Relaxed structures from a DFT study of these cases:
- a 2-atom Ti cluster on Cu(111)
- a single Ti adatom on Cu(111)
- a 3-atom Ti cluster on Cu(111)
- a 4-atom Ti cluster on Cu(111)
- a 5-atom Ti cluster on Cu(111)
- a 6-atom Ti cluster on Cu(111)

They can include metastable forms and reference structures, such as a clean host or a free molecule. Learned potentials proposed many of the starting structures, and made any amorphous part.

A slab (Cu64Ti4, net moment 0.6 μB), relaxed in r2SCAN+rVV10 with the first 32 atoms held:
68
Lattice="10.0709 0 0 5.0354 8.7217 0 0 0 24.7" pbc="T T F"
Cu 1.259 0.727 2
Cu 3.777 0.727 2
Cu 6.294 0.727 2
Cu 8.812 0.727 2
Cu 2.518 2.907 2
Cu 5.035 2.907 2
Cu 7.553 2.907 2
Cu 10.071 2.907 2
Cu 3.777 5.088 2
Cu 6.294 5.088 2
Cu 8.812 5.088 2
Cu 11.33 5.088 2
Cu 5.035 7.268 2
Cu 7.553 7.268 2
Cu 10.071 7.268 2
Cu 12.589 7.268 2
Cu 2.518 1.454 4.056
Cu 5.035 1.454 4.056
Cu 7.553 1.454 4.056
Cu 10.071 1.454 4.056
Cu 3.777 3.634 4.056
Cu 6.294 3.634 4.056
Cu 8.812 3.634 4.056
Cu 11.33 3.634 4.056
Cu 5.035 5.814 4.056
Cu 7.553 5.814 4.056
Cu 10.071 5.814 4.056
Cu 12.589 5.814 4.056
Cu 6.294 7.995 4.056
Cu 8.812 7.995 4.056
Cu 11.33 7.995 4.056
Cu 13.848 7.995 4.056
Cu 1.27 2.182 6.07
Cu 3.768 2.179 6.101
Cu 6.297 2.184 6.08
Cu 8.815 2.178 6.082
Cu 2.517 4.355 6.131
Cu 5.034 4.354 6.097
Cu 7.554 4.365 6.067
Cu 10.069 4.367 6.088
Cu 3.778 6.535 6.129
Cu 11.337 6.534 6.115
Cu 6.288 6.556 6.091
Cu 8.81 6.551 6.083
Cu 7.565 8.715 6.075
Cu 10.063 8.717 6.081
Cu 12.585 8.715 6.088
Cu 15.1 8.717 6.081
Cu 1.295 0.7 8.071
Cu 3.77 0.708 8.145
Cu 6.255 0.713 8.101
Cu 8.799 0.702 8.131
Cu 5.019 2.861 8.146
Cu 7.576 2.932 8.115
Cu 10.116 2.911 8.097
Cu 6.306 5.132 8.101
Cu 8.805 5.14 8.115
Cu 7.556 7.275 8.149
Cu 10.073 7.27 8.143
Cu 2.516 2.888 8.207
Cu 3.804 5.066 8.184
Cu 11.322 5.085 8.186
Cu 5.039 7.284 8.195
Cu 12.585 7.271 8.179
Ti 10.121 1.42 10.203
Ti 7.444 1.508 10.245
Ti 8.936 3.681 10.24
Ti 6.196 3.768 10.22

A slab (Cu64Ti4, net moment 6.4 μB), relaxed in r2SCAN+rVV10 with the first 32 atoms held:
68
Lattice="10.0709 0 0 5.0354 8.7217 0 0 0 24.7" pbc="T T F"
Cu 1.259 0.727 2
Cu 3.777 0.727 2
Cu 6.294 0.727 2
Cu 8.812 0.727 2
Cu 2.518 2.907 2
Cu 5.035 2.907 2
Cu 7.553 2.907 2
Cu 10.071 2.907 2
Cu 3.777 5.088 2
Cu 6.294 5.088 2
Cu 8.812 5.088 2
Cu 11.33 5.088 2
Cu 5.035 7.268 2
Cu 7.553 7.268 2
Cu 10.071 7.268 2
Cu 12.589 7.268 2
Cu 2.518 1.454 4.056
Cu 5.035 1.454 4.056
Cu 7.553 1.454 4.056
Cu 10.071 1.454 4.056
Cu 3.777 3.634 4.056
Cu 6.294 3.634 4.056
Cu 8.812 3.634 4.056
Cu 11.33 3.634 4.056
Cu 5.035 5.814 4.056
Cu 7.553 5.814 4.056
Cu 10.071 5.814 4.056
Cu 12.589 5.814 4.056
Cu 6.294 7.995 4.056
Cu 8.812 7.995 4.056
Cu 11.33 7.995 4.056
Cu 13.848 7.995 4.056
Cu 2.53 0.032 6.079
Cu 5.032 0.004 6.134
Cu 3.787 2.186 6.08
Cu 6.303 2.175 6.075
Cu 8.827 2.168 6.073
Cu 11.313 2.173 6.069
Cu 5.039 4.367 6.08
Cu 7.56 4.365 6.076
Cu 10.08 4.361 6.106
Cu 12.583 4.374 6.067
Cu 3.785 6.544 6.111
Cu 6.295 6.55 6.071
Cu 8.816 6.537 6.095
Cu 11.33 6.546 6.128
Cu 5.045 8.716 6.104
Cu 12.584 8.717 6.118
Cu 2.458 2.902 8.043
Cu 8.824 0.718 8.138
Cu 5.086 2.905 8.106
Cu 7.612 2.874 8.075
Cu 10.071 2.897 8.148
Cu 3.732 5.053 8.136
Cu 6.317 5.113 8.105
Cu 7.558 7.349 8.061
Cu 1.262 0.743 8.161
Cu 6.304 0.735 8.188
Cu 3.779 0.779 8.225
Cu 8.826 5.061 8.171
Cu 11.328 5.084 8.185
Cu 5.058 7.284 8.181
Cu 10.05 7.266 8.187
Cu 12.606 7.261 8.178
Ti 3.741 3.186 10.191
Ti 6.505 3.652 10.233
Ti 7.65 6.118 10.216
Ti 4.978 5.63 10.266

A slab (Cu64Ti4, net moment 3.7 μB), relaxed in r2SCAN+rVV10 with the first 32 atoms held:
68
Lattice="10.0709 0 0 5.0354 8.7217 0 0 0 24.7" pbc="T T F"
Cu 1.259 0.727 2
Cu 3.777 0.727 2
Cu 6.294 0.727 2
Cu 8.812 0.727 2
Cu 2.518 2.907 2
Cu 5.035 2.907 2
Cu 7.553 2.907 2
Cu 10.071 2.907 2
Cu 3.777 5.088 2
Cu 6.294 5.088 2
Cu 8.812 5.088 2
Cu 11.33 5.088 2
Cu 5.035 7.268 2
Cu 7.553 7.268 2
Cu 10.071 7.268 2
Cu 12.589 7.268 2
Cu 2.518 1.454 4.056
Cu 5.035 1.454 4.056
Cu 7.553 1.454 4.056
Cu 10.071 1.454 4.056
Cu 3.777 3.634 4.056
Cu 6.294 3.634 4.056
Cu 8.812 3.634 4.056
Cu 11.33 3.634 4.056
Cu 5.035 5.814 4.056
Cu 7.553 5.814 4.056
Cu 10.071 5.814 4.056
Cu 12.589 5.814 4.056
Cu 6.294 7.995 4.056
Cu 8.812 7.995 4.056
Cu 11.33 7.995 4.056
Cu 13.848 7.995 4.056
Cu 0.001 0 6.114
Cu 7.546 0.02 6.12
Cu 1.281 2.178 6.121
Cu 3.773 2.191 6.075
Cu 6.289 2.172 6.075
Cu 8.847 2.169 6.053
Cu 12.575 4.342 6.08
Cu 5.047 4.36 6.075
Cu 7.545 4.383 6.079
Cu 10.068 4.359 6.112
Cu 6.282 6.525 6.12
Cu 8.813 6.546 6.112
Cu 11.333 6.539 6.112
Cu 13.841 6.576 6.054
Cu 7.527 8.698 6.053
Cu 10.095 8.719 6.079
Cu 3.733 0.652 7.986
Cu 7.644 2.908 7.986
Cu 3.734 5.163 7.989
Cu 5.038 2.908 8.106
Cu 10.109 2.904 8.149
Cu 7.534 7.24 8.148
Cu 12.576 7.302 8.149
Cu 1.27 0.718 8.156
Cu 8.816 0.742 8.157
Cu 8.809 5.085 8.157
Cu 11.336 5.087 8.157
Cu 5.024 7.264 8.157
Cu 10.072 7.276 8.158
Cu 6.278 0.76 8.27
Cu 2.558 2.909 8.271
Cu 6.279 5.056 8.268
Ti 4.29 1.577 10.204
Ti 6.568 2.91 10.21
Ti 4.285 4.228 10.209
Ti 5.038 2.897 12.238

A slab (Cu64Ti4, net moment 4.1 μB), relaxed in r2SCAN+rVV10 with the first 32 atoms held:
68
Lattice="10.0709 0 0 5.0354 8.7217 0 0 0 24.7" pbc="T T F"
Cu 1.259 0.727 2
Cu 3.777 0.727 2
Cu 6.294 0.727 2
Cu 8.812 0.727 2
Cu 2.518 2.907 2
Cu 5.035 2.907 2
Cu 7.553 2.907 2
Cu 10.071 2.907 2
Cu 3.777 5.088 2
Cu 6.294 5.088 2
Cu 8.812 5.088 2
Cu 11.33 5.088 2
Cu 5.035 7.268 2
Cu 7.553 7.268 2
Cu 10.071 7.268 2
Cu 12.589 7.268 2
Cu 2.518 1.454 4.056
Cu 5.035 1.454 4.056
Cu 7.553 1.454 4.056
Cu 10.071 1.454 4.056
Cu 3.777 3.634 4.056
Cu 6.294 3.634 4.056
Cu 8.812 3.634 4.056
Cu 11.33 3.634 4.056
Cu 5.035 5.814 4.056
Cu 7.553 5.814 4.056
Cu 10.071 5.814 4.056
Cu 12.589 5.814 4.056
Cu 6.294 7.995 4.056
Cu 8.812 7.995 4.056
Cu 11.33 7.995 4.056
Cu 13.848 7.995 4.056
Cu 0.003 0.002 6.113
Cu 2.528 0.001 6.114
Cu 5.038 0.003 6.076
Cu 7.564 0.004 6.075
Cu 1.265 2.189 6.114
Cu 3.776 2.18 6.116
Cu 6.299 2.197 6.068
Cu 8.823 2.182 6.115
Cu 2.521 4.361 6.076
Cu 5.052 4.357 6.069
Cu 7.547 4.357 6.069
Cu 10.079 4.362 6.076
Cu 3.785 6.549 6.075
Cu 8.817 6.548 6.076
Cu 11.337 6.545 6.089
Cu 6.301 6.551 6.115
Cu 1.27 0.733 8.128
Cu 6.304 0.784 8.06
Cu 5.048 2.915 8.141
Cu 7.556 2.913 8.141
Cu 3.829 5.068 8.059
Cu 6.299 5.088 8.141
Cu 8.774 5.066 8.062
Cu 11.341 5.077 8.13
Cu 10.068 7.283 8.131
Cu 12.617 7.284 8.129
Cu 3.804 0.727 8.178
Cu 8.809 0.731 8.173
Cu 2.532 2.929 8.176
Cu 10.076 2.929 8.175
Cu 5.037 7.264 8.173
Cu 7.576 7.261 8.176
Ti 9.991 5.769 10.218
Ti 12.698 5.768 10.222
Ti 11.345 8.113 10.221
Ti 11.344 6.549 12.186

A slab (Cu64Ti4, net moment 0.5 μB), relaxed in RPBE with the first 32 atoms held:
68
Lattice="10.3891 0 0 5.1946 8.9972 0 0 0 25.4805" pbc="T T F"
Cu 1.299 0.75 2.063
Cu 3.896 0.75 2.063
Cu 6.493 0.75 2.063
Cu 9.091 0.75 2.063
Cu 2.598 2.999 2.063
Cu 5.194 2.999 2.063
Cu 7.792 2.999 2.063
Cu 10.389 2.999 2.063
Cu 3.896 5.249 2.063
Cu 6.493 5.249 2.063
Cu 9.091 5.249 2.063
Cu 11.688 5.249 2.063
Cu 5.194 7.498 2.063
Cu 7.792 7.498 2.063
Cu 10.389 7.498 2.063
Cu 12.987 7.498 2.063
Cu 2.598 1.5 4.184
Cu 5.194 1.5 4.184
Cu 7.792 1.5 4.184
Cu 10.389 1.5 4.184
Cu 3.896 3.749 4.184
Cu 6.493 3.749 4.184
Cu 9.091 3.749 4.184
Cu 11.688 3.749 4.184
Cu 5.194 5.998 4.184
Cu 7.792 5.998 4.184
Cu 10.389 5.998 4.184
Cu 12.987 5.998 4.184
Cu 6.493 8.248 4.184
Cu 9.091 8.248 4.184
Cu 11.688 8.248 4.184
Cu 14.286 8.248 4.184
Cu 7.786 0.001 6.281
Cu 9.096 2.245 6.265
Cu 1.306 2.254 6.254
Cu 3.888 2.252 6.287
Cu 6.492 2.252 6.266
Cu 5.195 4.494 6.283
Cu 7.789 4.5 6.259
Cu 10.382 4.503 6.28
Cu 12.984 4.496 6.314
Cu 3.895 6.747 6.313
Cu 11.695 6.742 6.297
Cu 6.483 6.759 6.278
Cu 9.088 6.751 6.271
Cu 7.805 8.988 6.253
Cu 10.387 8.996 6.27
Cu 15.578 8.992 6.259
Cu 1.341 0.722 8.307
Cu 3.883 0.736 8.38
Cu 9.095 0.717 8.376
Cu 6.451 0.75 8.381
Cu 2.591 2.982 8.447
Cu 5.174 2.97 8.404
Cu 7.812 3.002 8.353
Cu 10.435 3 8.358
Cu 3.912 5.236 8.423
Cu 11.667 5.248 8.428
Cu 6.495 5.29 8.369
Cu 9.064 5.286 8.389
Cu 5.196 7.519 8.442
Cu 7.791 7.505 8.384
Cu 10.383 7.499 8.379
Cu 12.973 7.509 8.425
Ti 10.461 1.459 10.474
Ti 6.521 3.799 10.481
Ti 7.825 1.514 10.561
Ti 9.188 3.728 10.553

A slab (Cu64Ti4, net moment 0.4 μB), relaxed in PBEsol with the first 32 atoms held:
68
Lattice="10.08 0 0 5.04 8.7295 0 0 0 24.7222" pbc="T T F"
Cu 1.26 0.728 2.002
Cu 3.78 0.728 2.002
Cu 6.3 0.728 2.002
Cu 8.82 0.728 2.002
Cu 2.52 2.91 2.002
Cu 5.04 2.91 2.002
Cu 7.56 2.91 2.002
Cu 10.08 2.91 2.002
Cu 3.78 5.093 2.002
Cu 6.3 5.093 2.002
Cu 8.82 5.093 2.002
Cu 11.34 5.093 2.002
Cu 5.04 7.275 2.002
Cu 7.56 7.275 2.002
Cu 10.08 7.275 2.002
Cu 12.6 7.275 2.002
Cu 2.52 1.455 4.06
Cu 5.04 1.455 4.06
Cu 7.56 1.455 4.06
Cu 10.08 1.455 4.06
Cu 3.78 3.637 4.06
Cu 6.3 3.637 4.06
Cu 8.82 3.637 4.06
Cu 11.34 3.637 4.06
Cu 5.04 5.819 4.06
Cu 7.56 5.819 4.06
Cu 10.08 5.819 4.06
Cu 12.6 5.819 4.06
Cu 6.3 8.002 4.06
Cu 8.82 8.002 4.06
Cu 11.34 8.002 4.06
Cu 13.861 8.002 4.06
Cu 1.268 2.187 6.074
Cu 3.77 2.185 6.106
Cu 6.295 2.184 6.084
Cu 8.828 2.177 6.077
Cu 5.038 4.362 6.101
Cu 7.557 4.368 6.079
Cu 10.073 4.372 6.1
Cu 12.598 4.364 6.13
Cu 3.78 6.548 6.131
Cu 8.819 6.549 6.093
Cu 11.347 6.542 6.116
Cu 6.291 6.563 6.095
Cu 5.038 8.723 6.075
Cu 7.578 8.72 6.074
Cu 10.077 8.727 6.09
Cu 12.59 8.728 6.096
Cu 1.308 0.7 8.061
Cu 3.775 0.718 8.142
Cu 6.258 0.727 8.138
Cu 8.828 0.69 8.111
Cu 7.58 2.901 8.092
Cu 10.121 2.91 8.111
Cu 6.299 5.142 8.115
Cu 7.563 7.282 8.146
Cu 10.074 7.274 8.14
Cu 2.509 2.896 8.201
Cu 5.017 2.887 8.158
Cu 3.79 5.084 8.179
Cu 8.79 5.125 8.152
Cu 11.32 5.093 8.183
Cu 5.042 7.297 8.203
Cu 12.587 7.285 8.183
Ti 10.156 1.388 10.147
Ti 6.344 3.701 10.143
Ti 7.6 1.43 10.248
Ti 8.906 3.611 10.26

A slab (Cu64Ti4, net moment 3.8 μB), relaxed in RPBE with the first 32 atoms held:
68
Lattice="10.3891 0 0 5.1946 8.9972 0 0 0 25.4805" pbc="T T F"
Cu 1.299 0.75 2.063
Cu 3.896 0.75 2.063
Cu 6.493 0.75 2.063
Cu 9.091 0.75 2.063
Cu 2.598 2.999 2.063
Cu 5.194 2.999 2.063
Cu 7.792 2.999 2.063
Cu 10.389 2.999 2.063
Cu 3.896 5.249 2.063
Cu 6.493 5.249 2.063
Cu 9.091 5.249 2.063
Cu 11.688 5.249 2.063
Cu 5.194 7.498 2.063
Cu 7.792 7.498 2.063
Cu 10.389 7.498 2.063
Cu 12.987 7.498 2.063
Cu 2.598 1.5 4.184
Cu 5.194 1.5 4.184
Cu 7.792 1.5 4.184
Cu 10.389 1.5 4.184
Cu 3.896 3.749 4.184
Cu 6.493 3.749 4.184
Cu 9.091 3.749 4.184
Cu 11.688 3.749 4.184
Cu 5.194 5.998 4.184
Cu 7.792 5.998 4.184
Cu 10.389 5.998 4.184
Cu 12.987 5.998 4.184
Cu 6.493 8.248 4.184
Cu 9.091 8.248 4.184
Cu 11.688 8.248 4.184
Cu 14.286 8.248 4.184
Cu 9.125 2.239 6.238
Cu 14.277 6.784 6.237
Cu 7.766 8.973 6.238
Cu 0 0 6.296
Cu 5.219 0 6.269
Cu 7.78 0.024 6.308
Cu 1.325 2.248 6.308
Cu 6.486 2.241 6.262
Cu 3.892 2.26 6.262
Cu 2.584 4.478 6.268
Cu 5.206 4.496 6.261
Cu 7.78 4.52 6.269
Cu 10.386 4.498 6.295
Cu 6.479 6.726 6.307
Cu 11.69 6.745 6.295
Cu 9.091 6.751 6.295
Cu 3.847 0.671 8.235
Cu 7.885 2.996 8.234
Cu 3.851 5.331 8.232
Cu 1.309 0.74 8.398
Cu 9.094 0.763 8.398
Cu 5.195 3 8.354
Cu 10.431 2.996 8.389
Cu 9.084 5.243 8.402
Cu 11.695 5.246 8.402
Cu 5.181 7.494 8.399
Cu 7.768 7.463 8.389
Cu 10.388 7.505 8.401
Cu 12.968 7.536 8.389
Cu 6.471 0.793 8.557
Cu 2.646 2.998 8.557
Cu 6.467 5.207 8.557
Ti 4.449 1.654 10.499
Ti 6.733 3.033 10.5
Ti 4.398 4.321 10.501
Ti 5.194 3 12.547

A slab (Cu64Ti4, net moment 2.9 μB), relaxed in PBEsol with the first 32 atoms held:
68
Lattice="10.08 0 0 5.04 8.7295 0 0 0 24.7222" pbc="T T F"
Cu 1.26 0.728 2.002
Cu 3.78 0.728 2.002
Cu 6.3 0.728 2.002
Cu 8.82 0.728 2.002
Cu 2.52 2.91 2.002
Cu 5.04 2.91 2.002
Cu 7.56 2.91 2.002
Cu 10.08 2.91 2.002
Cu 3.78 5.093 2.002
Cu 6.3 5.093 2.002
Cu 8.82 5.093 2.002
Cu 11.34 5.093 2.002
Cu 5.04 7.275 2.002
Cu 7.56 7.275 2.002
Cu 10.08 7.275 2.002
Cu 12.6 7.275 2.002
Cu 2.52 1.455 4.06
Cu 5.04 1.455 4.06
Cu 7.56 1.455 4.06
Cu 10.08 1.455 4.06
Cu 3.78 3.637 4.06
Cu 6.3 3.637 4.06
Cu 8.82 3.637 4.06
Cu 11.34 3.637 4.06
Cu 5.04 5.819 4.06
Cu 7.56 5.819 4.06
Cu 10.08 5.819 4.06
Cu 12.6 5.819 4.06
Cu 6.3 8.002 4.06
Cu 8.82 8.002 4.06
Cu 11.34 8.002 4.06
Cu 13.861 8.002 4.06
Cu 0 0 6.119
Cu 7.55 0.024 6.128
Cu 1.286 2.179 6.129
Cu 3.774 2.193 6.082
Cu 6.293 2.172 6.081
Cu 8.858 2.17 6.056
Cu 12.584 4.343 6.086
Cu 5.053 4.364 6.081
Cu 7.549 4.39 6.085
Cu 10.075 4.363 6.116
Cu 6.284 6.526 6.128
Cu 11.344 6.543 6.116
Cu 8.821 6.552 6.116
Cu 13.852 6.587 6.056
Cu 7.53 8.703 6.056
Cu 10.107 8.726 6.085
Cu 3.732 0.645 7.982
Cu 7.655 2.91 7.983
Cu 3.734 5.175 7.983
Cu 5.04 2.91 8.11
Cu 1.27 0.718 8.161
Cu 8.823 0.741 8.161
Cu 10.123 2.907 8.153
Cu 8.815 5.09 8.162
Cu 11.345 5.09 8.163
Cu 7.536 7.24 8.152
Cu 5.027 7.272 8.161
Cu 10.08 7.279 8.162
Cu 12.582 7.313 8.152
Cu 6.278 0.765 8.313
Cu 2.563 2.909 8.312
Cu 6.277 5.054 8.312
Ti 4.277 1.573 10.167
Ti 6.578 2.919 10.167
Ti 4.257 4.233 10.167
Ti 5.042 2.909 12.131

A slab (Cu64Ti5, net moment 0.2 μB), relaxed in r2SCAN+rVV10 with the first 32 atoms held:
69
Lattice="10.0709 0 0 5.0354 8.7217 0 0 0 24.7" pbc="T T F"
Cu 1.259 0.727 2
Cu 3.777 0.727 2
Cu 6.294 0.727 2
Cu 8.812 0.727 2
Cu 2.518 2.907 2
Cu 5.035 2.907 2
Cu 7.553 2.907 2
Cu 10.071 2.907 2
Cu 3.777 5.088 2
Cu 6.294 5.088 2
Cu 8.812 5.088 2
Cu 11.33 5.088 2
Cu 5.035 7.268 2
Cu 7.553 7.268 2
Cu 10.071 7.268 2
Cu 12.589 7.268 2
Cu 2.518 1.454 4.056
Cu 5.035 1.454 4.056
Cu 7.553 1.454 4.056
Cu 10.071 1.454 4.056
Cu 3.777 3.634 4.056
Cu 6.294 3.634 4.056
Cu 8.812 3.634 4.056
Cu 11.33 3.634 4.056
Cu 5.035 5.814 4.056
Cu 7.553 5.814 4.056
Cu 10.071 5.814 4.056
Cu 12.589 5.814 4.056
Cu 6.294 7.995 4.056
Cu 8.812 7.995 4.056
Cu 11.33 7.995 4.056
Cu 13.848 7.995 4.056
Cu 0.008 0.002 6.141
Cu 2.519 0.004 6.113
Cu 5.03 0.003 6.066
Cu 1.263 2.178 6.112
Cu 3.779 2.181 6.103
Cu 6.295 2.187 6.075
Cu 8.822 2.166 6.107
Cu 10.052 4.346 6.083
Cu 2.516 4.358 6.062
Cu 5.041 4.357 6.08
Cu 7.555 4.365 6.071
Cu 8.793 6.534 6.087
Cu 6.286 6.552 6.113
Cu 11.352 6.559 6.074
Cu 13.845 6.558 6.104
Cu 12.607 8.709 6.099
Cu 11.269 5.104 8.043
Cu 6.331 0.707 8.065
Cu 7.603 2.945 8.104
Cu 3.776 5.118 8.076
Cu 6.346 5.102 8.127
Cu 10.051 7.218 8.06
Cu 1.268 0.734 8.19
Cu 3.775 0.71 8.179
Cu 8.802 0.732 8.197
Cu 2.502 2.92 8.166
Cu 5.062 2.913 8.18
Cu 10.086 2.913 8.198
Cu 8.808 5.088 8.164
Cu 5.032 7.255 8.197
Cu 7.56 7.277 8.191
Cu 12.551 7.243 8.313
Ti 6.504 2.074 10.239
Ti 12.494 4.601 10.163
Ti 10.262 8.574 10.171
Ti 4.991 4.558 10.262
Ti 3.814 2.248 10.387

A slab (Cu64Ti5, net moment 0.1 μB), relaxed in r2SCAN+rVV10 with the first 32 atoms held:
69
Lattice="10.0709 0 0 5.0354 8.7217 0 0 0 24.7" pbc="T T F"
Cu 1.259 0.727 2
Cu 3.777 0.727 2
Cu 6.294 0.727 2
Cu 8.812 0.727 2
Cu 2.518 2.907 2
Cu 5.035 2.907 2
Cu 7.553 2.907 2
Cu 10.071 2.907 2
Cu 3.777 5.088 2
Cu 6.294 5.088 2
Cu 8.812 5.088 2
Cu 11.33 5.088 2
Cu 5.035 7.268 2
Cu 7.553 7.268 2
Cu 10.071 7.268 2
Cu 12.589 7.268 2
Cu 2.518 1.454 4.056
Cu 5.035 1.454 4.056
Cu 7.553 1.454 4.056
Cu 10.071 1.454 4.056
Cu 3.777 3.634 4.056
Cu 6.294 3.634 4.056
Cu 8.812 3.634 4.056
Cu 11.33 3.634 4.056
Cu 5.035 5.814 4.056
Cu 7.553 5.814 4.056
Cu 10.071 5.814 4.056
Cu 12.589 5.814 4.056
Cu 6.294 7.995 4.056
Cu 8.812 7.995 4.056
Cu 11.33 7.995 4.056
Cu 13.848 7.995 4.056
Cu 3.775 6.517 6.035
Cu 7.571 0 6.076
Cu 10.054 0.001 6.077
Cu 3.776 2.179 6.088
Cu 6.296 2.192 6.077
Cu 11.327 2.192 6.08
Cu 5.041 4.378 6.095
Cu 7.561 4.355 6.134
Cu 10.062 4.354 6.134
Cu 12.583 4.375 6.097
Cu 6.307 6.535 6.081
Cu 8.812 6.54 6.105
Cu 11.316 6.535 6.082
Cu 7.557 8.72 6.094
Cu 10.068 8.719 6.094
Cu 8.811 2.162 6.157
Cu 4.99 7.217 8.04
Cu 12.63 7.216 8.044
Cu 1.216 0.741 8.072
Cu 6.339 0.744 8.066
Cu 2.523 2.953 8.12
Cu 5.031 2.958 8.111
Cu 3.779 0.743 8.178
Cu 7.541 2.901 8.203
Cu 10.082 2.9 8.201
Cu 3.776 5.08 8.162
Cu 6.295 5.102 8.204
Cu 8.811 5.096 8.195
Cu 11.328 5.098 8.2
Cu 7.537 7.254 8.165
Cu 10.088 7.253 8.17
Cu 8.812 0.674 8.341
Ti 2.322 1.512 10.245
Ti 5.232 1.538 10.238
Ti 6.056 8.019 10.159
Ti 11.567 8.047 10.16
Ti 8.801 8.043 10.38

A slab (Cu64Ti5, net moment 6.4 μB), relaxed in r2SCAN+rVV10 with the first 32 atoms held:
69
Lattice="10.0709 0 0 5.0354 8.7217 0 0 0 24.7" pbc="T T F"
Cu 1.259 0.727 2
Cu 3.777 0.727 2
Cu 6.294 0.727 2
Cu 8.812 0.727 2
Cu 2.518 2.907 2
Cu 5.035 2.907 2
Cu 7.553 2.907 2
Cu 10.071 2.907 2
Cu 3.777 5.088 2
Cu 6.294 5.088 2
Cu 8.812 5.088 2
Cu 11.33 5.088 2
Cu 5.035 7.268 2
Cu 7.553 7.268 2
Cu 10.071 7.268 2
Cu 12.589 7.268 2
Cu 2.518 1.454 4.056
Cu 5.035 1.454 4.056
Cu 7.553 1.454 4.056
Cu 10.071 1.454 4.056
Cu 3.777 3.634 4.056
Cu 6.294 3.634 4.056
Cu 8.812 3.634 4.056
Cu 11.33 3.634 4.056
Cu 5.035 5.814 4.056
Cu 7.553 5.814 4.056
Cu 10.071 5.814 4.056
Cu 12.589 5.814 4.056
Cu 6.294 7.995 4.056
Cu 8.812 7.995 4.056
Cu 11.33 7.995 4.056
Cu 13.848 7.995 4.056
Cu 2.517 0.004 6.118
Cu 5.032 0 6.076
Cu 7.553 0.001 6.082
Cu 1.257 2.178 6.129
Cu 3.778 2.179 6.129
Cu 6.288 2.187 6.074
Cu 8.819 2.189 6.072
Cu 2.516 4.36 6.11
Cu 5.036 4.353 6.106
Cu 7.554 4.368 6.09
Cu 10.074 4.356 6.11
Cu 6.306 6.527 6.069
Cu 8.799 6.527 6.067
Cu 11.339 6.539 6.078
Cu 13.84 6.538 6.075
Cu 5.036 8.721 6.081
Cu 10.022 7.224 8.049
Cu 6.272 0.755 8.106
Cu 8.827 0.77 8.107
Cu 7.554 2.938 8.096
Cu 5.083 7.218 8.058
Cu 7.553 7.259 8.147
Cu 12.597 7.287 8.149
Cu 1.248 0.709 8.184
Cu 3.783 0.71 8.183
Cu 2.517 2.925 8.174
Cu 5.048 2.903 8.2
Cu 10.062 2.909 8.198
Cu 3.802 5.086 8.155
Cu 6.304 5.076 8.158
Cu 8.805 5.079 8.156
Cu 11.31 5.097 8.174
Ti 11.109 7.948 10.205
Ti 14.091 8.001 10.204
Ti 7.52 1.488 10.272
Ti 12.63 5.818 10.334
Ti 12.605 7.899 12.201

A slab (Cu64Ti5, net moment 6.2 μB), relaxed in r2SCAN+rVV10 with the first 32 atoms held:
69
Lattice="10.0709 0 0 5.0354 8.7217 0 0 0 24.7" pbc="T T F"
Cu 1.259 0.727 2
Cu 3.777 0.727 2
Cu 6.294 0.727 2
Cu 8.812 0.727 2
Cu 2.518 2.907 2
Cu 5.035 2.907 2
Cu 7.553 2.907 2
Cu 10.071 2.907 2
Cu 3.777 5.088 2
Cu 6.294 5.088 2
Cu 8.812 5.088 2
Cu 11.33 5.088 2
Cu 5.035 7.268 2
Cu 7.553 7.268 2
Cu 10.071 7.268 2
Cu 12.589 7.268 2
Cu 2.518 1.454 4.056
Cu 5.035 1.454 4.056
Cu 7.553 1.454 4.056
Cu 10.071 1.454 4.056
Cu 3.777 3.634 4.056
Cu 6.294 3.634 4.056
Cu 8.812 3.634 4.056
Cu 11.33 3.634 4.056
Cu 5.035 5.814 4.056
Cu 7.553 5.814 4.056
Cu 10.071 5.814 4.056
Cu 12.589 5.814 4.056
Cu 6.294 7.995 4.056
Cu 8.812 7.995 4.056
Cu 11.33 7.995 4.056
Cu 13.848 7.995 4.056
Cu 0.03 0.009 6.081
Cu 2.54 0.012 6.131
Cu 5.048 0.007 6.116
Cu 1.283 2.184 6.094
Cu 3.791 2.187 6.118
Cu 6.311 2.189 6.096
Cu 8.823 2.188 6.075
Cu 2.536 4.358 6.099
Cu 5.034 4.36 6.065
Cu 7.566 4.365 6.074
Cu 10.084 4.368 6.06
Cu 3.794 6.55 6.116
Cu 6.317 6.562 6.08
Cu 8.827 6.559 6.094
Cu 11.337 6.557 6.099
Cu 12.588 8.72 6.064
Cu 8.813 0.664 8.053
Cu 10.123 2.918 8.107
Cu 6.242 5.121 8.05
Cu 8.845 5.125 8.108
Cu 11.368 5.109 8.1
Cu 1.259 0.739 8.178
Cu 3.813 0.747 8.177
Cu 6.328 0.712 8.159
Cu 2.529 2.921 8.193
Cu 5.044 2.944 8.166
Cu 7.587 2.924 8.153
Cu 3.78 5.095 8.158
Cu 5.056 7.28 8.154
Cu 7.564 7.262 8.177
Cu 10.088 7.268 8.193
Cu 12.597 7.265 8.158
Ti 8.921 1.971 10.206
Ti 7.417 4.546 10.205
Ti 6.312 2.173 10.328
Ti 10.099 4.382 10.274
Ti 8.102 3.219 12.203
